Relaxed surfaces of ScNi6Ge4 (R-3m)

Miller indices refer to the conventional cell with roughly a = 5.0 Å, c = 19.5 Å. A slab's termination, or an adsorbate's site, needn't be the most stable one. Unless it was free, the lattice is the bulk crystal's, which may come from another functional.

A (0001) slab with O added as an adsorbate (8 Ge, 12 Ni, 1 O and 2 Sc atoms), relaxed in RPBE with the first 15 atoms held:
23
Lattice="5.1247 0 0 -2.5623 4.4381 0 0 0 26.6942" pbc="T T F"
Ge 0 0 6.054
Ni -1.275 2.223 6.925
Ni 1.275 2.223 6.925
Ni 0 4.431 6.925
Sc 0 0 8.808
Ge 2.562 1.479 8.826
Ge 0 2.959 8.858
Ni 2.562 0.02 10.801
Ni 1.299 2.209 10.801
Ni 3.826 2.209 10.801
Ge 0 0 11.454
Ge 0 2.959 12.741
Ni 1.299 0.75 13.393
Ni 3.826 0.75 13.393
Ni 2.562 2.938 13.393
Ge 2.546 1.47 15.326
Ge 2.56 4.437 15.271
Sc -0.035 2.939 15.905
Ni 1.254 0.724 17.164
Ni 3.835 0.719 17.195
Ni 2.54 2.962 17.195
O 0.686 3.355 17.845
Ge -0.81 2.491 18.717

A (0001) slab (8 Ge, 12 Ni and 2 Sc atoms), relaxed in RPBE with the first 15 atoms held:
22
Lattice="5.1247 0 0 -2.5623 4.4381 0 0 0 26.6942" pbc="T T F"
Ge 0 0 6.054
Ni -1.275 2.223 6.925
Ni 1.275 2.223 6.925
Ni 0 4.431 6.925
Sc 0 0 8.808
Ge 2.562 1.479 8.826
Ge 0 2.959 8.858
Ni 2.562 0.02 10.801
Ni 1.299 2.209 10.801
Ni 3.826 2.209 10.801
Ge 0 0 11.454
Ge 0 2.959 12.741
Ni 1.299 0.75 13.393
Ni 3.826 0.75 13.393
Ni 2.562 2.938 13.393
Ge 0 0 15.339
Ge 2.562 1.479 15.37
Sc 0 2.959 15.384
Ni 1.275 0.736 17.272
Ni 3.848 0.734 17.271
Ni 2.56 2.966 17.271
Ge 0 2.959 18.137

A (0001) slab with CO added as an adsorbate (1 C, 8 Ge, 12 Ni, 1 O and 2 Sc atoms), relaxed in RPBE with the first 15 atoms held:
24
Lattice="5.1247 0 0 -2.5623 4.4381 0 0 0 26.6942" pbc="T T F"
Ge 0 0 6.054
Ni -1.275 2.223 6.925
Ni 1.275 2.223 6.925
Ni 0 4.431 6.925
Sc 0 0 8.808
Ge 2.562 1.479 8.826
Ge 0 2.959 8.858
Ni 2.562 0.02 10.801
Ni 1.299 2.209 10.801
Ni 3.826 2.209 10.801
Ge 0 0 11.454
Ge 0 2.959 12.741
Ni 1.299 0.75 13.393
Ni 3.826 0.75 13.393
Ni 2.562 2.938 13.393
Ge 5.064 0.049 15.35
Ge 2.644 1.46 15.394
Sc 0.004 2.962 15.374
Ni 1.327 0.652 17.17
Ni 2.398 2.998 17.186
Ni 3.911 0.934 17.67
Ge 0.035 3.135 18.078
C 3.927 0.935 19.452
O 3.935 0.917 20.61

A (0001) slab with CO added as an adsorbate (1 C, 8 Ge, 12 Ni, 1 O and 2 Sc atoms), relaxed in RPBE with the first 15 atoms held:
24
Lattice="5.1247 0 0 -2.5623 4.4381 0 0 0 26.6942" pbc="T T F"
Ge 0 0 6.054
Ni -1.275 2.223 6.925
Ni 1.275 2.223 6.925
Ni 0 4.431 6.925
Sc 0 0 8.808
Ge 2.562 1.479 8.826
Ge 0 2.959 8.858
Ni 2.562 0.02 10.801
Ni 1.299 2.209 10.801
Ni 3.826 2.209 10.801
Ge 0 0 11.454
Ge 0 2.959 12.741
Ni 1.299 0.75 13.393
Ni 3.826 0.75 13.393
Ni 2.562 2.938 13.393
Ge 0 0 15.342
Ge 2.562 1.479 15.4
Sc 0 2.959 15.368
Ni 1.335 0.581 17.373
Ni 3.954 0.866 17.373
Ni 2.398 2.991 17.373
Ge 0 2.959 18.137
C 0 0 18.737
O 0 0 19.925

A (0001) slab with CO added as an adsorbate (1 C, 8 Ge, 12 Ni, 1 O and 2 Sc atoms), relaxed in RPBE with the first 15 atoms held:
24
Lattice="5.1247 0 0 -2.5623 4.4381 0 0 0 26.6942" pbc="T T F"
Ge 0 0 6.054
Ni -1.275 2.223 6.925
Ni 1.275 2.223 6.925
Ni 0 4.431 6.925
Sc 0 0 8.808
Ge 2.562 1.479 8.826
Ge 0 2.959 8.858
Ni 2.562 0.02 10.801
Ni 1.299 2.209 10.801
Ni 3.826 2.209 10.801
Ge 0 0 11.454
Ge 0 2.959 12.741
Ni 1.299 0.75 13.393
Ni 3.826 0.75 13.393
Ni 2.562 2.938 13.393
Ge 0.001 0.086 15.358
Ge 2.584 1.417 15.401
Sc -0.003 2.964 15.361
Ni 2.468 2.989 17.142
Ni 1.36 0.669 17.458
Ni 4.03 0.933 17.576
Ge 0.145 3.195 18.083
C 0.183 0.542 18.96
O 0.179 0.353 20.123
